Relaxed structures from a DFT study of the etch step (*N)2(*NH)SiCl + H2O(g) → (*N)2(*NH)Si(OH) + HCl(g) (H2O replacing Cl) on β-Si3N4(0001) with 6.0 Cl and 6.0 NH per nm²

They can include metastable forms, forms that only their symmetry keeps from distorting, and reference structures, such as a clean host or a free molecule. Many lattices were held, and may come from another functional. Learned potentials proposed many of the starting structures, and made any amorphous part.

A slab (9 Cl, 27 H, 60 N and 45 Si atoms), relaxed in r2SCAN+rVV10 with the first 60 atoms held:
141
Lattice="13.1581 0 0 -6.5791 11.3953 0 0 0 25" pbc="T T F"
H 10.907 0.976 6
H 6.859 1.361 6
H 1.971 1.461 6
H 4.328 4.775 6
H 0.28 5.159 6
H 8.55 5.26 6
H -2.251 8.573 6
H 6.859 8.958 6
H 1.971 9.058 6
H 4.546 1.866 6.36
H -0.657 2.727 6.36
H 9.269 3.005 6.359
H -2.033 5.664 6.36
H 5.922 6.525 6.36
H 2.689 6.803 6.359
H 4.546 9.463 6.36
H -0.657 10.323 6.36
H -3.89 10.602 6.359
N 8.772 0 7.197
Si 10.487 0.212 7.197
Si 7.731 1.379 7.197
Si 1.52 2.207 7.197
N -0.203 2.392 7.197
N 4.609 2.426 7.197
N 8.752 2.779 7.197
N 2.193 3.798 7.197
Si 3.908 4.011 7.197
Si 1.152 5.177 7.197
Si 8.099 6.006 7.197
N -1.97 6.225 7.197
N 6.376 6.191 7.197
N 2.173 6.577 7.197
N -4.386 7.597 7.197
Si -2.672 7.809 7.197
Si 7.731 8.975 7.197
Si 1.52 9.804 7.197
N -0.203 9.989 7.197
N 4.609 10.023 7.197
N -4.406 10.375 7.197
N 4.386 0 8.649
N 10.985 1.02 8.649
N 1.97 1.372 8.649
N 6.783 1.406 8.649
Si 5.059 1.591 8.649
Si -1.152 2.42 8.649
Si 9.251 3.586 8.649
N -2.193 3.799 8.649
N 4.406 4.818 8.649
N 0.203 5.205 8.649
N 8.549 5.171 8.649
Si -1.52 5.389 8.649
Si 5.427 6.218 8.649
Si 2.672 7.384 8.649
N 4.386 7.597 8.649
N -2.173 8.617 8.649
N 1.97 8.969 8.649
N 6.782 9.003 8.649
Si 5.059 9.188 8.649
Si -1.152 10.017 8.649
Si -3.908 11.183 8.649
N 8.772 0 10.104
Si 10.488 0.205 10.097
Si 7.736 1.383 10.098
Si 1.513 2.21 10.097
N -0.214 2.388 10.097
N 4.619 2.42 10.097
N 8.753 2.79 10.097
N 2.193 3.799 10.104
Si 3.909 4.004 10.098
Si 1.157 5.183 10.098
Si 8.092 6.008 10.098
N -1.961 6.217 10.097
N 6.365 6.186 10.097
N 2.176 6.588 10.097
N -4.386 7.597 10.104
Si -2.669 7.802 10.098
Si 7.736 8.98 10.097
Si 1.512 9.806 10.098
N -0.214 9.986 10.097
N 4.618 10.016 10.097
N -4.404 10.387 10.097
N 10.967 1.027 11.549
N 1.984 1.384 11.549
N 6.785 1.388 11.549
N 4.389 4.825 11.55
N 0.206 5.188 11.549
N 8.563 5.182 11.549
N -2.19 8.623 11.549
N 1.983 8.98 11.549
N 6.786 8.985 11.549
N 4.386 0 11.645
Si 5.07 1.587 11.556
Si -1.16 2.413 11.556
Si 9.248 3.596 11.556
N -2.193 3.798 11.645
Si -1.51 5.385 11.556
Si 5.42 6.211 11.556
Si 2.671 7.395 11.556
N 4.387 7.597 11.645
Si 5.07 9.184 11.556
Si -1.16 10.011 11.556
Si -3.91 11.194 11.556
N -0.142 2.39 12.92
N 4.58 2.48 12.921
N 8.72 2.726 12.921
N 6.437 6.189 12.921
N -2.001 6.278 12.92
N 2.144 6.523 12.92
N -0.142 9.989 12.92
N 4.581 10.077 12.92
N -4.438 10.323 12.92
Si 10.465 0.22 12.99
Si 7.736 1.355 12.99
Si 1.536 2.222 12.99
Si 3.886 4.017 12.991
Si 1.157 5.155 12.99
Si 8.116 6.021 12.991
Si -2.693 7.816 12.99
Si 7.735 8.953 12.99
Si 1.536 9.82 12.99
N 8.773 0 13.059
N 2.193 3.798 13.059
N -4.386 7.597 13.059
H 4.582 1.952 13.785
H -0.6 2.654 13.785
H 9.174 2.993 13.786
H -1.998 5.75 13.785
H 5.979 6.452 13.786
H 2.602 6.787 13.785
H 4.583 9.55 13.785
H -0.6 10.251 13.785
H -3.982 10.589 13.785
Cl 10.966 1.099 14.792
Cl 2.046 1.349 14.793
Cl 6.724 1.35 14.792
Cl 4.388 4.895 14.793
Cl 0.143 5.149 14.79
Cl 8.627 5.148 14.792
Cl -2.192 8.697 14.79
Cl 2.047 8.944 14.79
Cl 6.725 8.949 14.792

A slab (9 Cl, 29 H, 60 N, 1 O and 45 Si atoms), relaxed in r2SCAN+rVV10 with the first 60 atoms held:
144
Lattice="13.1581 0 0 -6.5791 11.3953 0 0 0 25" pbc="T T F"
H 10.907 0.976 6
H 6.859 1.361 6
H 1.971 1.461 6
H 4.328 4.775 6
H 0.28 5.159 6
H 8.55 5.26 6
H -2.251 8.573 6
H 6.859 8.958 6
H 1.971 9.058 6
H 4.546 1.866 6.36
H -0.657 2.727 6.36
H 9.269 3.005 6.359
H -2.033 5.664 6.36
H 5.922 6.525 6.36
H 2.689 6.803 6.359
H 4.546 9.463 6.36
H -0.657 10.323 6.36
H -3.89 10.602 6.359
N 8.772 0 7.197
Si 10.487 0.212 7.197
Si 7.731 1.379 7.197
Si 1.52 2.207 7.197
N -0.203 2.392 7.197
N 4.609 2.426 7.197
N 8.752 2.779 7.197
N 2.193 3.798 7.197
Si 3.908 4.011 7.197
Si 1.152 5.177 7.197
Si 8.099 6.006 7.197
N -1.97 6.225 7.197
N 6.376 6.191 7.197
N 2.173 6.577 7.197
N -4.386 7.597 7.197
Si -2.672 7.809 7.197
Si 7.731 8.975 7.197
Si 1.52 9.804 7.197
N -0.203 9.989 7.197
N 4.609 10.023 7.197
N -4.406 10.375 7.197
N 4.386 0 8.649
N 10.985 1.02 8.649
N 1.97 1.372 8.649
N 6.783 1.406 8.649
Si 5.059 1.591 8.649
Si -1.152 2.42 8.649
Si 9.251 3.586 8.649
N -2.193 3.799 8.649
N 4.406 4.818 8.649
N 0.203 5.205 8.649
N 8.549 5.171 8.649
Si -1.52 5.389 8.649
Si 5.427 6.218 8.649
Si 2.672 7.384 8.649
N 4.386 7.597 8.649
N -2.173 8.617 8.649
N 1.97 8.969 8.649
N 6.782 9.003 8.649
Si 5.059 9.188 8.649
Si -1.152 10.017 8.649
Si -3.908 11.183 8.649
N 8.772 0 10.105
Si 10.488 0.205 10.097
Si 7.736 1.383 10.098
Si 1.512 2.21 10.096
N -0.214 2.389 10.097
N 4.618 2.419 10.097
N 8.754 2.79 10.097
N 2.193 3.799 10.106
Si 3.909 4.005 10.098
Si 1.156 5.183 10.098
Si 8.092 6.008 10.098
N -1.961 6.217 10.098
N 6.365 6.186 10.098
N 2.176 6.588 10.098
N -4.385 7.597 10.105
Si -2.669 7.802 10.098
Si 7.736 8.98 10.097
Si 1.513 9.805 10.098
N -0.215 9.985 10.097
N 4.617 10.015 10.097
N -4.403 10.387 10.097
N 10.967 1.025 11.548
N 1.985 1.384 11.547
N 6.786 8.986 11.549
N 4.386 0 11.646
N 6.786 1.389 11.55
Si 5.07 1.588 11.556
Si -1.162 2.412 11.556
Si 9.248 3.597 11.557
N -2.193 3.798 11.647
N 4.388 4.825 11.55
N 0.207 5.188 11.551
N 8.563 5.183 11.551
Si -1.51 5.385 11.557
Si 5.419 6.212 11.557
Si 2.671 7.395 11.557
N 4.387 7.597 11.646
N -2.189 8.622 11.55
N 1.983 8.98 11.55
Si 5.07 9.185 11.557
Si -1.159 10.01 11.557
Si -3.908 11.193 11.555
N -0.143 2.387 12.921
N 4.579 2.48 12.921
N 8.72 2.727 12.922
N 6.436 6.19 12.923
N -2 6.277 12.923
N 2.144 6.524 12.922
N -0.142 9.989 12.922
N 4.58 10.077 12.921
N -4.439 10.326 12.92
Si 10.465 0.22 12.991
Si 7.736 1.356 12.992
Si 1.535 2.226 12.984
Si 3.887 4.018 12.992
Si 1.157 5.157 12.993
Si 8.115 6.022 12.993
Si -2.693 7.815 12.991
Si 7.736 8.954 12.99
Si 1.537 9.819 12.992
N 8.772 0 13.06
N 2.193 3.798 13.063
N -4.386 7.598 13.061
H 4.6 1.957 13.789
H -0.602 2.652 13.785
H 9.182 2.987 13.786
H -2.007 5.746 13.785
H 5.977 6.453 13.787
H 2.6 6.793 13.786
H 4.568 9.545 13.783
H -0.599 10.256 13.786
H -3.961 10.572 13.779
Cl 10.969 1.096 14.79
Cl 2.049 1.349 14.792
Cl 6.724 1.351 14.794
Cl 4.388 4.893 14.795
Cl 8.625 5.149 14.795
Cl 0.145 5.151 14.793
Cl -2.192 8.699 14.79
Cl 2.05 8.947 14.792
Cl 6.729 8.958 14.794
H -6.436 11.376 16.312
O 6.464 11.367 17.239
H 0.592 0.445 17.687

A slab (9 Cl, 29 H, 60 N, 1 O and 45 Si atoms), relaxed in r2SCAN+rVV10 with the first 60 atoms held:
144
Lattice="13.1581 0 0 -6.5791 11.3953 0 0 0 25" pbc="T T F"
H 10.907 0.976 6
H 6.859 1.361 6
H 1.971 1.461 6
H 4.328 4.775 6
H 0.28 5.159 6
H 8.55 5.26 6
H -2.251 8.573 6
H 6.859 8.958 6
H 1.971 9.058 6
H 4.546 1.866 6.36
H -0.657 2.727 6.36
H 9.269 3.005 6.359
H -2.033 5.664 6.36
H 5.922 6.525 6.36
H 2.689 6.803 6.359
H 4.546 9.463 6.36
H -0.657 10.323 6.36
H -3.89 10.602 6.359
N 8.772 0 7.197
Si 10.487 0.212 7.197
Si 7.731 1.379 7.197
Si 1.52 2.207 7.197
N -0.203 2.392 7.197
N 4.609 2.426 7.197
N 8.752 2.779 7.197
N 2.193 3.798 7.197
Si 3.908 4.011 7.197
Si 1.152 5.177 7.197
Si 8.099 6.006 7.197
N -1.97 6.225 7.197
N 6.376 6.191 7.197
N 2.173 6.577 7.197
N -4.386 7.597 7.197
Si -2.672 7.809 7.197
Si 7.731 8.975 7.197
Si 1.52 9.804 7.197
N -0.203 9.989 7.197
N 4.609 10.023 7.197
N -4.406 10.375 7.197
N 4.386 0 8.649
N 10.985 1.02 8.649
N 1.97 1.372 8.649
N 6.783 1.406 8.649
Si 5.059 1.591 8.649
Si -1.152 2.42 8.649
Si 9.251 3.586 8.649
N -2.193 3.799 8.649
N 4.406 4.818 8.649
N 0.203 5.205 8.649
N 8.549 5.171 8.649
Si -1.52 5.389 8.649
Si 5.427 6.218 8.649
Si 2.672 7.384 8.649
N 4.386 7.597 8.649
N -2.173 8.617 8.649
N 1.97 8.969 8.649
N 6.782 9.003 8.649
Si 5.059 9.188 8.649
Si -1.152 10.017 8.649
Si -3.908 11.183 8.649
Si 10.488 0.205 10.097
Si 7.735 1.383 10.099
Si 1.509 2.211 10.091
N -0.216 2.392 10.091
N 4.619 2.416 10.1
N 8.752 2.791 10.096
N 2.194 3.799 10.108
Si 3.911 4.002 10.101
Si 1.159 5.182 10.099
Si 8.091 6.009 10.098
N -1.957 6.219 10.098
N 6.364 6.187 10.099
N 2.178 6.588 10.097
N -4.386 7.598 10.106
Si -2.669 7.802 10.098
Si 7.738 8.984 10.098
Si 1.513 9.804 10.099
N -0.214 9.984 10.097
N 4.62 10.015 10.098
N -4.399 10.386 10.098
N 2.192 11.394 10.104
N 10.969 1.025 11.546
N 1.973 1.383 11.53
Si -1.163 2.416 11.548
N 6.787 1.389 11.551
Si 5.071 1.585 11.561
Si 9.249 3.601 11.553
N -2.195 3.801 11.633
N 4.392 4.815 11.559
N 0.213 5.184 11.553
N 8.564 5.188 11.55
Si -1.503 5.382 11.554
Si 5.418 6.207 11.56
Si 2.671 7.392 11.558
N 4.389 7.597 11.646
N -2.188 8.622 11.553
N 1.981 8.976 11.551
N 6.793 9.01 11.558
Si 5.071 9.186 11.559
Si -1.157 10.009 11.557
Si -3.91 11.205 11.553
N -2.194 11.391 11.649
N -0.146 2.4 12.904
N 4.572 2.464 12.93
N 8.728 2.728 12.916
N 6.442 6.204 12.921
N -1.997 6.268 12.921
N 2.152 6.509 12.919
N -0.141 9.993 12.922
N 4.583 10.079 12.923
Si 10.466 0.222 12.988
Si 7.74 1.36 12.994
Si 1.532 2.208 12.986
Si 3.887 4.005 13.003
Si 1.163 5.141 12.998
Si 8.12 6.029 12.991
Si -2.679 7.806 12.992
Si 7.745 8.96 12.996
Si 1.538 9.821 12.991
N -4.431 10.35 12.954
N 8.775 0 13.056
N 2.196 3.779 13.096
N -4.376 7.606 13.061
H -3.75 10.404 13.709
H 4.572 1.929 13.793
H -0.596 2.675 13.769
H 9.17 3.005 13.785
H -1.986 5.742 13.786
H 5.979 6.443 13.79
H 2.612 6.773 13.783
H 4.559 9.544 13.783
H -0.59 10.288 13.782
H 1.541 0.508 14.372
O 1.939 1.391 14.353
Cl 10.975 1.097 14.79
Cl 6.741 1.365 14.79
Cl 4.407 4.889 14.797
Cl 0.142 5.155 14.794
Cl 8.625 5.155 14.792
Cl -2.185 8.698 14.787
Cl 2.053 8.94 14.786
Cl 6.734 8.964 14.8
H 2.999 1.253 15.799
Cl 3.792 0.777 16.714

A slab (9 Cl, 29 H, 60 N, 1 O and 45 Si atoms), relaxed in r2SCAN+rVV10 with the first 60 atoms held:
144
Lattice="13.1581 0 0 -6.5791 11.3953 0 0 0 25" pbc="T T F"
H 10.907 0.976 6
H 6.859 1.361 6
H 1.971 1.461 6
H 4.328 4.775 6
H 0.28 5.159 6
H 8.55 5.26 6
H -2.251 8.573 6
H 6.859 8.958 6
H 1.971 9.058 6
H 4.546 1.866 6.36
H -0.657 2.727 6.36
H 9.269 3.005 6.359
H -2.033 5.664 6.36
H 5.922 6.525 6.36
H 2.689 6.803 6.359
H 4.546 9.463 6.36
H -0.657 10.323 6.36
H -3.89 10.602 6.359
N 8.772 0 7.197
Si 10.487 0.212 7.197
Si 7.731 1.379 7.197
Si 1.52 2.207 7.197
N -0.203 2.392 7.197
N 4.609 2.426 7.197
N 8.752 2.779 7.197
N 2.193 3.798 7.197
Si 3.908 4.011 7.197
Si 1.152 5.177 7.197
Si 8.099 6.006 7.197
N -1.97 6.225 7.197
N 6.376 6.191 7.197
N 2.173 6.577 7.197
N -4.386 7.597 7.197
Si -2.672 7.809 7.197
Si 7.731 8.975 7.197
Si 1.52 9.804 7.197
N -0.203 9.989 7.197
N 4.609 10.023 7.197
N -4.406 10.375 7.197
N 4.386 0 8.649
N 10.985 1.02 8.649
N 1.97 1.372 8.649
N 6.783 1.406 8.649
Si 5.059 1.591 8.649
Si -1.152 2.42 8.649
Si 9.251 3.586 8.649
N -2.193 3.799 8.649
N 4.406 4.818 8.649
N 0.203 5.205 8.649
N 8.549 5.171 8.649
Si -1.52 5.389 8.649
Si 5.427 6.218 8.649
Si 2.672 7.384 8.649
N 4.386 7.597 8.649
N -2.173 8.617 8.649
N 1.97 8.969 8.649
N 6.782 9.003 8.649
Si 5.059 9.188 8.649
Si -1.152 10.017 8.649
Si -3.908 11.183 8.649
N 8.772 0 10.105
Si 10.488 0.205 10.097
Si 7.736 1.384 10.098
Si 1.512 2.209 10.098
N -0.215 2.387 10.097
N 4.618 2.418 10.098
N 8.755 2.789 10.097
N 2.192 3.798 10.104
Si 3.909 4.003 10.097
Si 1.156 5.183 10.098
Si 8.092 6.008 10.098
N -1.96 6.217 10.098
N 6.365 6.186 10.096
N 2.176 6.588 10.096
N -4.385 7.596 10.104
Si -2.668 7.802 10.099
Si 7.738 8.98 10.097
Si 1.512 9.806 10.097
N -0.215 9.986 10.098
N 4.619 10.016 10.096
N -4.404 10.388 10.097
N 10.97 1.023 11.55
N 4.39 4.822 11.549
N 1.982 8.981 11.549
N 6.787 8.986 11.548
N 4.385 0 11.645
N 1.979 1.384 11.552
N 6.788 1.391 11.552
Si 5.071 1.587 11.557
Si -1.162 2.413 11.556
Si 9.25 3.599 11.556
N -2.193 3.799 11.641
N 0.208 5.192 11.552
N 8.559 5.182 11.551
Si -1.509 5.386 11.559
Si 5.418 6.21 11.553
Si 2.672 7.397 11.552
N 4.387 7.596 11.636
N -2.188 8.619 11.552
Si 5.072 9.181 11.551
Si -1.162 10.009 11.557
Si -3.911 11.194 11.557
N -0.147 2.399 12.924
N 4.579 2.478 12.922
N 8.73 2.726 12.923
N 6.433 6.194 12.917
N -2.004 6.271 12.927
N 2.154 6.524 12.917
N -0.143 9.991 12.921
N 4.578 10.069 12.916
N -4.44 10.325 12.922
Si 10.467 0.211 12.987
Si 7.741 1.359 12.991
Si 1.531 2.226 12.991
Si 3.886 4.016 12.99
Si 1.162 5.161 12.992
Si 8.11 6.021 12.993
Si -2.694 7.811 12.993
Si 7.736 8.953 12.989
Si 1.535 9.82 12.989
N 8.773 -0.001 13.059
N 2.193 3.799 13.06
N 8.771 7.596 13.058
H 4.579 1.95 13.786
H -0.603 2.701 13.779
H 9.194 2.992 13.784
H -2.014 5.738 13.791
H 5.973 6.45 13.783
H 2.607 6.794 13.782
H 4.586 9.543 13.781
H -0.602 10.244 13.788
H -3.976 10.583 13.785
Cl 10.978 1.071 14.792
Cl 2.04 1.351 14.796
Cl 6.73 1.357 14.796
Cl 4.391 4.893 14.793
Cl 0.161 5.175 14.791
Cl 8.609 5.155 14.793
Cl -2.196 8.699 14.791
Cl 2.044 8.945 14.791
Cl 6.723 8.948 14.792
O -2.141 3.856 16.575
H 10.275 3.332 16.895
H -1.363 3.381 16.882

A slab (9 Cl, 29 H, 60 N, 1 O and 45 Si atoms), relaxed in r2SCAN+rVV10 with the first 60 atoms held:
144
Lattice="13.1581 0 0 -6.5791 11.3953 0 0 0 25" pbc="T T F"
H 10.907 0.976 6
H 6.859 1.361 6
H 1.971 1.461 6
H 4.328 4.775 6
H 0.28 5.159 6
H 8.55 5.26 6
H -2.251 8.573 6
H 6.859 8.958 6
H 1.971 9.058 6
H 4.546 1.866 6.36
H -0.657 2.727 6.36
H 9.269 3.005 6.359
H -2.033 5.664 6.36
H 5.922 6.525 6.36
H 2.689 6.803 6.359
H 4.546 9.463 6.36
H -0.657 10.323 6.36
H -3.89 10.602 6.359
N 8.772 0 7.197
Si 10.487 0.212 7.197
Si 7.731 1.379 7.197
Si 1.52 2.207 7.197
N -0.203 2.392 7.197
N 4.609 2.426 7.197
N 8.752 2.779 7.197
N 2.193 3.798 7.197
Si 3.908 4.011 7.197
Si 1.152 5.177 7.197
Si 8.099 6.006 7.197
N -1.97 6.225 7.197
N 6.376 6.191 7.197
N 2.173 6.577 7.197
N -4.386 7.597 7.197
Si -2.672 7.809 7.197
Si 7.731 8.975 7.197
Si 1.52 9.804 7.197
N -0.203 9.989 7.197
N 4.609 10.023 7.197
N -4.406 10.375 7.197
N 4.386 0 8.649
N 10.985 1.02 8.649
N 1.97 1.372 8.649
N 6.783 1.406 8.649
Si 5.059 1.591 8.649
Si -1.152 2.42 8.649
Si 9.251 3.586 8.649
N -2.193 3.799 8.649
N 4.406 4.818 8.649
N 0.203 5.205 8.649
N 8.549 5.171 8.649
Si -1.52 5.389 8.649
Si 5.427 6.218 8.649
Si 2.672 7.384 8.649
N 4.386 7.597 8.649
N -2.173 8.617 8.649
N 1.97 8.969 8.649
N 6.782 9.003 8.649
Si 5.059 9.188 8.649
Si -1.152 10.017 8.649
Si -3.908 11.183 8.649
N 8.772 -0.001 10.104
Si 10.488 0.205 10.096
Si 7.736 1.383 10.098
Si 1.513 2.209 10.097
N -0.214 2.387 10.097
N 4.617 2.418 10.097
N 8.756 2.788 10.097
N 2.193 3.798 10.103
Si 3.909 4.004 10.098
Si 1.157 5.183 10.098
Si 8.092 6.008 10.098
N -1.961 6.217 10.097
N 6.365 6.188 10.097
N 2.176 6.588 10.097
N -4.386 7.597 10.104
Si -2.669 7.802 10.098
Si 7.736 8.981 10.097
Si 1.512 9.805 10.098
N -0.214 9.985 10.097
N 4.618 10.015 10.097
N -4.404 10.387 10.097
N 10.968 1.025 11.548
N 1.982 1.383 11.549
N 6.785 1.387 11.549
N 4.389 4.824 11.549
N 0.206 5.188 11.549
N 8.564 5.182 11.549
N -2.189 8.623 11.55
N 6.787 8.986 11.549
N 4.385 0 11.644
Si 5.069 1.587 11.557
Si -1.16 2.413 11.555
Si 9.249 3.597 11.556
N -2.192 3.798 11.645
Si -1.51 5.386 11.556
Si 5.42 6.211 11.557
Si 2.67 7.395 11.556
N 4.386 7.598 11.646
N 1.983 8.98 11.55
Si 5.071 9.184 11.556
Si -1.161 10.01 11.556
Si -3.91 11.193 11.556
N -0.143 2.389 12.921
N 4.579 2.479 12.921
N 8.721 2.725 12.919
N 6.438 6.189 12.92
N -1.999 6.278 12.921
N 2.144 6.523 12.921
N -0.144 9.991 12.921
N 4.582 10.078 12.922
N -4.439 10.324 12.922
Si 10.462 0.218 12.985
Si 7.735 1.356 12.991
Si 1.537 2.223 12.989
Si 3.886 4.018 12.992
Si 1.158 5.155 12.991
Si 8.117 6.022 12.991
Si -2.692 7.816 12.992
Si 7.736 8.952 12.991
Si 1.534 9.819 12.991
N 8.772 -0.001 13.061
N 2.193 3.798 13.059
N -4.385 7.597 13.058
H 4.587 1.954 13.787
H -0.594 2.685 13.779
H 9.161 3.005 13.788
H -1.99 5.752 13.788
H 5.979 6.445 13.787
H 2.603 6.786 13.785
H 4.572 9.545 13.784
H -0.602 10.249 13.787
H -3.969 10.578 13.783
Cl 10.965 1.105 14.791
Cl 2.043 1.351 14.794
Cl 6.724 1.353 14.792
Cl 4.388 4.897 14.792
Cl 0.146 5.146 14.791
Cl 8.627 5.148 14.792
Cl -2.193 8.696 14.791
Cl 2.042 8.943 14.791
Cl 6.728 8.949 14.793
H 0.105 0.001 16.344
O 6.584 11.307 17.297
H 12.26 0.2 17.463

A slab (9 Cl, 29 H, 60 N, 1 O and 45 Si atoms), relaxed in r2SCAN+rVV10 with the first 60 atoms held:
144
Lattice="13.1581 0 0 -6.5791 11.3953 0 0 0 25" pbc="T T F"
H 10.907 0.976 6
H 6.859 1.361 6
H 1.971 1.461 6
H 4.328 4.775 6
H 0.28 5.159 6
H 8.55 5.26 6
H -2.251 8.573 6
H 6.859 8.958 6
H 1.971 9.058 6
H 4.546 1.866 6.36
H -0.657 2.727 6.36
H 9.269 3.005 6.359
H -2.033 5.664 6.36
H 5.922 6.525 6.36
H 2.689 6.803 6.359
H 4.546 9.463 6.36
H -0.657 10.323 6.36
H -3.89 10.602 6.359
N 8.772 0 7.197
Si 10.487 0.212 7.197
Si 7.731 1.379 7.197
Si 1.52 2.207 7.197
N -0.203 2.392 7.197
N 4.609 2.426 7.197
N 8.752 2.779 7.197
N 2.193 3.798 7.197
Si 3.908 4.011 7.197
Si 1.152 5.177 7.197
Si 8.099 6.006 7.197
N -1.97 6.225 7.197
N 6.376 6.191 7.197
N 2.173 6.577 7.197
N -4.386 7.597 7.197
Si -2.672 7.809 7.197
Si 7.731 8.975 7.197
Si 1.52 9.804 7.197
N -0.203 9.989 7.197
N 4.609 10.023 7.197
N -4.406 10.375 7.197
N 4.386 0 8.649
N 10.985 1.02 8.649
N 1.97 1.372 8.649
N 6.783 1.406 8.649
Si 5.059 1.591 8.649
Si -1.152 2.42 8.649
Si 9.251 3.586 8.649
N -2.193 3.799 8.649
N 4.406 4.818 8.649
N 0.203 5.205 8.649
N 8.549 5.171 8.649
Si -1.52 5.389 8.649
Si 5.427 6.218 8.649
Si 2.672 7.384 8.649
N 4.386 7.597 8.649
N -2.173 8.617 8.649
N 1.97 8.969 8.649
N 6.782 9.003 8.649
Si 5.059 9.188 8.649
Si -1.152 10.017 8.649
Si -3.908 11.183 8.649
N 8.772 -0.001 10.106
Si 10.489 0.204 10.096
Si 7.736 1.383 10.097
Si 1.513 2.21 10.097
N -0.215 2.387 10.097
N 4.619 2.42 10.096
N 8.755 2.788 10.097
N 2.193 3.799 10.104
Si 3.91 4.005 10.098
Si 1.158 5.183 10.097
Si 8.092 6.008 10.098
N -1.961 6.217 10.097
N 6.365 6.186 10.097
N 2.177 6.589 10.097
N -4.386 7.597 10.104
Si -2.67 7.802 10.097
Si 7.735 8.981 10.099
Si 1.512 9.805 10.097
N -0.214 9.986 10.096
N 4.62 10.015 10.1
N -4.405 10.387 10.096
N 10.967 1.026 11.549
N 1.982 1.384 11.549
N 6.786 1.387 11.549
N 4.39 4.824 11.55
N 0.208 5.189 11.549
N 8.563 5.181 11.549
N -2.188 8.623 11.547
N 1.981 8.979 11.55
N 4.384 0.002 11.639
Si 5.069 1.588 11.554
Si -1.16 2.413 11.556
Si 9.248 3.597 11.556
N -2.193 3.798 11.646
Si -1.509 5.386 11.556
Si 5.42 6.212 11.558
Si 2.672 7.395 11.557
N 4.387 7.598 11.647
N 6.788 8.987 11.551
Si 5.073 9.185 11.563
Si -1.164 10.013 11.552
Si -3.91 11.193 11.555
N -0.142 2.392 12.92
N 4.58 2.478 12.92
N 8.72 2.724 12.919
N 6.438 6.189 12.922
N -1.996 6.279 12.921
N 2.147 6.523 12.922
N -0.148 9.999 12.916
N 4.58 10.076 12.931
N -4.432 10.323 12.919
Si 10.461 0.215 12.984
Si 7.734 1.356 12.99
Si 1.538 2.222 12.99
Si 3.888 4.017 12.991
Si 1.16 5.155 12.989
Si 8.117 6.023 12.99
Si -2.692 7.816 12.989
Si 7.738 8.954 12.996
Si 1.527 9.818 12.989
N 2.194 3.798 13.059
N -4.382 7.596 13.054
N 2.191 11.393 13.065
H 4.579 1.949 13.784
H -0.59 2.691 13.778
H 9.155 3.01 13.789
H -1.996 5.751 13.786
H 5.985 6.471 13.784
H 2.615 6.778 13.784
H 4.592 9.554 13.802
H -0.609 10.248 13.783
H -3.983 10.594 13.785
Cl 10.962 1.129 14.786
Cl 2.046 1.349 14.792
Cl 6.727 1.353 14.796
Cl 4.392 4.891 14.792
Cl 0.146 5.146 14.791
Cl 8.632 5.148 14.792
Cl -2.19 8.695 14.791
Cl 2.008 8.935 14.788
Cl 6.73 8.949 14.785
H 4.464 10.672 16.481
O 4.546 9.785 16.851
H 3.699 9.627 17.277
